Relaxed structures from a DFT study of Rh(CH3NC(CH3)NCH2) adsorbed on Rh(111)

They can include metastable forms and reference structures, such as a clean host or a free molecule. Learned potentials proposed many of the starting structures, and made any amorphous part.

A slab (C4H8N2Rh65), relaxed in rev-vdW-DF2 with the first 32 atoms held:
79
Lattice="10.7803 0 0 -5.3901 9.336 0 0 0 25" pbc="T T F"
Rh 0 1.556 6
Rh 2.695 1.556 6
Rh 5.39 1.556 6
Rh 8.085 1.556 6
Rh -1.347 3.89 6
Rh 1.347 3.89 6
Rh 4.043 3.89 6
Rh 6.738 3.89 6
Rh -2.695 6.224 6
Rh 0 6.224 6
Rh 2.695 6.224 6
Rh 5.39 6.224 6
Rh -4.043 8.558 6
Rh -1.348 8.558 6
Rh 1.348 8.558 6
Rh 4.043 8.558 6
Rh 1.347 0.778 8.2
Rh 4.043 0.778 8.2
Rh 6.738 0.778 8.2
Rh 9.433 0.778 8.2
Rh 0 3.112 8.2
Rh 2.695 3.112 8.2
Rh 5.39 3.112 8.2
Rh 8.085 3.112 8.2
Rh -1.347 5.446 8.2
Rh 1.347 5.446 8.2
Rh 4.043 5.446 8.2
Rh 6.738 5.446 8.2
Rh -2.695 7.78 8.2
Rh 0 7.78 8.2
Rh 2.695 7.78 8.2
Rh 5.39 7.78 8.2
Rh 0.004 0.002 10.366
Rh 8.084 0.006 10.359
Rh -1.347 2.346 10.368
Rh 1.346 2.331 10.379
Rh 4.037 2.323 10.374
Rh 6.733 2.34 10.361
Rh -2.701 4.7 10.403
Rh -0.003 4.69 10.401
Rh 2.685 4.669 10.367
Rh 5.381 4.667 10.364
Rh -1.349 7.008 10.369
Rh 1.343 7.008 10.368
Rh 4.032 7.003 10.359
Rh 6.739 6.998 10.358
Rh -2.686 9.333 10.381
Rh 0.003 9.334 10.374
Rh -0.023 1.56 12.544
Rh 5.389 1.592 12.536
Rh 8.072 1.56 12.527
Rh -1.362 3.88 12.541
Rh 1.339 3.884 12.546
Rh 4.022 3.878 12.536
Rh 6.725 3.888 12.529
Rh 2.702 6.204 12.529
Rh 5.35 6.212 12.519
Rh -4.132 8.551 12.496
Rh 4.021 8.56 12.522
Rh 2.679 1.56 12.604
Rh -0.025 6.193 12.614
Rh -1.297 8.566 12.592
Rh 1.383 8.574 12.6
Rh -2.748 6.231 12.65
N -0.463 7.488 14.204
C 0.764 8.184 14.534
Rh -2.81 8.957 14.575
N -2.695 6.833 14.67
H 1.496 7.53 15.034
H 6.196 6.056 15.107
H 0.598 9.128 15.077
C -1.519 7.402 15.151
C 7.177 6.144 15.594
H 7.557 5.126 15.793
H -3.726 6.684 16.545
C -1.114 7.302 16.599
H -0.691 6.301 16.798
H -0.341 8.045 16.825
H -1.957 7.462 17.281

A slab (C4H8N2Rh65), relaxed in rev-vdW-DF2 with the first 32 atoms held:
79
Lattice="10.7803 0 0 -5.3901 9.336 0 0 0 25" pbc="T T F"
Rh 0 1.556 6
Rh 2.695 1.556 6
Rh 5.39 1.556 6
Rh 8.085 1.556 6
Rh -1.347 3.89 6
Rh 1.347 3.89 6
Rh 4.043 3.89 6
Rh 6.738 3.89 6
Rh -2.695 6.224 6
Rh 0 6.224 6
Rh 2.695 6.224 6
Rh 5.39 6.224 6
Rh -4.043 8.558 6
Rh -1.348 8.558 6
Rh 1.348 8.558 6
Rh 4.043 8.558 6
Rh 1.347 0.778 8.2
Rh 4.043 0.778 8.2
Rh 6.738 0.778 8.2
Rh 9.433 0.778 8.2
Rh 0 3.112 8.2
Rh 2.695 3.112 8.2
Rh 5.39 3.112 8.2
Rh 8.085 3.112 8.2
Rh -1.347 5.446 8.2
Rh 1.347 5.446 8.2
Rh 4.043 5.446 8.2
Rh 6.738 5.446 8.2
Rh -2.695 7.78 8.2
Rh 0 7.78 8.2
Rh 2.695 7.78 8.2
Rh 5.39 7.78 8.2
Rh 5.383 0.01 10.375
Rh 8.08 0.004 10.359
Rh 1.349 2.335 10.365
Rh 4.05 2.333 10.377
Rh 6.73 2.342 10.376
Rh 9.423 2.34 10.366
Rh -0.012 4.67 10.362
Rh 2.699 4.663 10.361
Rh 5.4 4.668 10.386
Rh 8.058 4.66 10.397
Rh -1.361 7.006 10.374
Rh 1.337 7.009 10.361
Rh 4.046 7.005 10.368
Rh 6.732 7.002 10.365
Rh -2.699 9.328 10.379
Rh 5.386 9.332 10.363
Rh -0.002 1.563 12.535
Rh 2.683 1.562 12.54
Rh 8.109 1.553 12.52
Rh -1.335 3.876 12.541
Rh 1.332 3.897 12.531
Rh 3.99 3.911 12.527
Rh -2.596 6.186 12.541
Rh 0.014 6.237 12.53
Rh 2.671 6.236 12.527
Rh 5.301 6.218 12.538
Rh -1.346 8.574 12.547
Rh 1.341 8.566 12.526
Rh 4.021 8.571 12.533
Rh 5.401 1.587 12.628
Rh -4.05 8.64 12.582
Rh 6.716 3.914 12.716
Rh 6.776 6.835 14.393
C 5.791 2.114 14.601
N 6.252 3.483 14.638
H 6.564 1.407 14.952
H 4.839 1.962 15.136
C 6.211 4.184 15.773
N 6.477 5.5 15.824
H -4.194 7.279 16.917
H 6.185 2.41 17.002
C 5.849 3.452 17.045
C 6.424 6.203 17.105
H 4.755 3.446 17.184
H 5.445 6.103 17.601
H 7.219 5.873 17.795
H 6.298 3.923 17.925

A slab (C4H8N2Rh65), relaxed in rev-vdW-DF2 with the first 32 atoms held:
79
Lattice="10.7803 0 0 -5.3901 9.336 0 0 0 25" pbc="T T F"
Rh 0 1.556 6
Rh 2.695 1.556 6
Rh 5.39 1.556 6
Rh 8.085 1.556 6
Rh -1.347 3.89 6
Rh 1.347 3.89 6
Rh 4.043 3.89 6
Rh 6.738 3.89 6
Rh -2.695 6.224 6
Rh 0 6.224 6
Rh 2.695 6.224 6
Rh 5.39 6.224 6
Rh -4.043 8.558 6
Rh -1.348 8.558 6
Rh 1.348 8.558 6
Rh 4.043 8.558 6
Rh 1.347 0.778 8.2
Rh 4.043 0.778 8.2
Rh 6.738 0.778 8.2
Rh 9.433 0.778 8.2
Rh 0 3.112 8.2
Rh 2.695 3.112 8.2
Rh 5.39 3.112 8.2
Rh 8.085 3.112 8.2
Rh -1.347 5.446 8.2
Rh 1.347 5.446 8.2
Rh 4.043 5.446 8.2
Rh 6.738 5.446 8.2
Rh -2.695 7.78 8.2
Rh 0 7.78 8.2
Rh 2.695 7.78 8.2
Rh 5.39 7.78 8.2
Rh 5.386 4.668 10.347
Rh 2.687 0.008 10.364
Rh 5.385 0.01 10.364
Rh 1.339 2.338 10.369
Rh 4.039 2.348 10.385
Rh 6.73 2.343 10.377
Rh 9.424 2.329 10.367
Rh -0.001 4.674 10.372
Rh 2.69 4.7 10.404
Rh 8.08 4.671 10.361
Rh -4.042 7.001 10.363
Rh -1.349 7.005 10.361
Rh 1.352 7.008 10.375
Rh 4.04 7.001 10.369
Rh 2.682 9.334 10.378
Rh 5.361 9.33 10.402
Rh -0.01 1.55 12.541
Rh 2.679 1.545 12.536
Rh 5.384 1.55 12.546
Rh 8.082 1.569 12.538
Rh -1.349 3.888 12.538
Rh 1.32 3.896 12.54
Rh -2.684 6.228 12.53
Rh -0.025 6.215 12.532
Rh 5.442 6.245 12.481
Rh -4.035 8.559 12.532
Rh -1.354 8.557 12.527
Rh 3.97 3.841 12.555
Rh 6.783 3.852 12.578
Rh 4.037 8.536 12.624
Rh 1.317 8.559 12.596
Rh 2.735 6.22 12.655
N 3.148 7.466 14.33
Rh 5.228 4.737 14.437
C 1.897 8.187 14.534
H 1.153 7.541 15.031
H 2.001 9.151 15.054
C 4.06 7.397 15.371
N 4.802 6.325 15.578
H 9.161 0.152 15.819
C 4.182 8.588 16.288
H 6.601 7.112 16.409
H 5.238 8.785 16.515
C 5.827 6.357 16.625
H 6.324 5.374 16.661
H 3.657 8.414 17.242
H 5.39 6.548 17.618

A slab (C4H8N2Rh65), relaxed in rev-vdW-DF2 with the first 32 atoms held:
79
Lattice="10.7803 0 0 -5.3901 9.336 0 0 0 25" pbc="T T F"
Rh 0 1.556 6
Rh 2.695 1.556 6
Rh 5.39 1.556 6
Rh 8.085 1.556 6
Rh -1.347 3.89 6
Rh 1.347 3.89 6
Rh 4.043 3.89 6
Rh 6.738 3.89 6
Rh -2.695 6.224 6
Rh 0 6.224 6
Rh 2.695 6.224 6
Rh 5.39 6.224 6
Rh -4.043 8.558 6
Rh -1.348 8.558 6
Rh 1.348 8.558 6
Rh 4.043 8.558 6
Rh 1.347 0.778 8.2
Rh 4.043 0.778 8.2
Rh 6.738 0.778 8.2
Rh 9.433 0.778 8.2
Rh 0 3.112 8.2
Rh 2.695 3.112 8.2
Rh 5.39 3.112 8.2
Rh 8.085 3.112 8.2
Rh -1.347 5.446 8.2
Rh 1.347 5.446 8.2
Rh 4.043 5.446 8.2
Rh 6.738 5.446 8.2
Rh -2.695 7.78 8.2
Rh 0 7.78 8.2
Rh 2.695 7.78 8.2
Rh 5.39 7.78 8.2
Rh 4.047 6.997 10.346
Rh 8.091 0.006 10.371
Rh 10.774 0.002 10.376
Rh 1.341 2.339 10.364
Rh 4.037 2.336 10.362
Rh 6.742 2.341 10.365
Rh -1.352 2.356 10.386
Rh -2.695 4.668 10.378
Rh -0.025 4.659 10.391
Rh 2.683 4.671 10.365
Rh 5.395 4.669 10.364
Rh -4.041 6.999 10.377
Rh -1.362 6.991 10.375
Rh 1.336 7.001 10.366
Rh -2.701 9.33 10.367
Rh -0.003 9.332 10.366
Rh 2.694 1.562 12.527
Rh 5.378 1.556 12.529
Rh 8.029 1.554 12.547
Rh 1.357 3.888 12.534
Rh 4.026 3.901 12.527
Rh 6.686 3.886 12.525
Rh 0.03 6.24 12.516
Rh 2.704 6.245 12.527
Rh 5.37 6.241 12.529
Rh -4.034 8.55 12.546
Rh -1.351 8.57 12.53
Rh 1.332 8.554 12.545
Rh 0.045 1.56 12.55
Rh -2.684 6.215 12.622
Rh 4.037 8.556 12.607
Rh -1.37 3.885 12.732
Rh 9.438 1.027 14.486
C -2.264 5.745 14.598
N -1.768 4.387 14.65
H -1.509 6.479 14.938
H -3.216 5.875 15.138
C -1.698 3.733 15.811
N 9.338 2.417 15.885
H -1.775 5.575 16.944
H 9.618 0.695 17.037
C -1.926 4.502 17.092
C 9.478 1.779 17.192
H 7.825 4.348 17.456
H -0.417 2.144 17.741
H 8.583 1.906 17.822
H -1.242 4.162 17.88

A slab (C4H8N2Rh65), relaxed in rev-vdW-DF2 with the first 32 atoms held:
79
Lattice="10.7803 0 0 -5.3901 9.336 0 0 0 25" pbc="T T F"
Rh 0 1.556 6
Rh 2.695 1.556 6
Rh 5.39 1.556 6
Rh 8.085 1.556 6
Rh -1.347 3.89 6
Rh 1.347 3.89 6
Rh 4.043 3.89 6
Rh 6.738 3.89 6
Rh -2.695 6.224 6
Rh 0 6.224 6
Rh 2.695 6.224 6
Rh 5.39 6.224 6
Rh -4.043 8.558 6
Rh -1.348 8.558 6
Rh 1.348 8.558 6
Rh 4.043 8.558 6
Rh 1.347 0.778 8.2
Rh 4.043 0.778 8.2
Rh 6.738 0.778 8.2
Rh 9.433 0.778 8.2
Rh 0 3.112 8.2
Rh 2.695 3.112 8.2
Rh 5.39 3.112 8.2
Rh 8.085 3.112 8.2
Rh -1.347 5.446 8.2
Rh 1.347 5.446 8.2
Rh 4.043 5.446 8.2
Rh 6.738 5.446 8.2
Rh -2.695 7.78 8.2
Rh 0 7.78 8.2
Rh 2.695 7.78 8.2
Rh 5.39 7.78 8.2
Rh -0.006 0.032 10.402
Rh 2.693 0.022 10.401
Rh 5.38 0.001 10.368
Rh 1.346 2.34 10.369
Rh 4.038 2.34 10.368
Rh 6.728 2.335 10.359
Rh 9.434 2.33 10.358
Rh -2.691 4.67 10.366
Rh 0.01 4.665 10.381
Rh 2.698 4.666 10.375
Rh 5.389 4.674 10.359
Rh -4.042 7.014 10.368
Rh -1.349 6.999 10.379
Rh 1.342 6.991 10.374
Rh 4.038 7.008 10.361
Rh 2.686 9.335 10.364
Rh 5.397 1.536 12.529
Rh 8.045 1.544 12.519
Rh -1.436 3.884 12.496
Rh 6.717 3.892 12.523
Rh -2.718 6.228 12.544
Rh 5.377 6.228 12.528
Rh 2.694 6.26 12.536
Rh -4.057 8.548 12.541
Rh 1.328 8.546 12.536
Rh -1.356 8.551 12.546
Rh 4.031 8.555 12.529
Rh 2.67 1.524 12.614
Rh -0.053 1.563 12.649
Rh 1.398 3.898 12.592
Rh 4.077 3.906 12.6
Rh -0.016 6.226 12.604
N 2.232 2.817 14.203
C 3.46 3.514 14.534
Rh -0.113 4.285 14.578
N 0 2.163 14.669
H 4.192 2.861 15.034
H 8.886 1.395 15.103
H 3.292 4.458 15.077
C 1.177 2.729 15.152
C 9.869 1.474 15.588
H 10.242 0.453 15.781
H -1.031 2.01 16.543
C 1.584 2.619 16.599
H 2.02 1.621 16.783
H 2.348 3.369 16.837
H 0.739 2.757 17.282
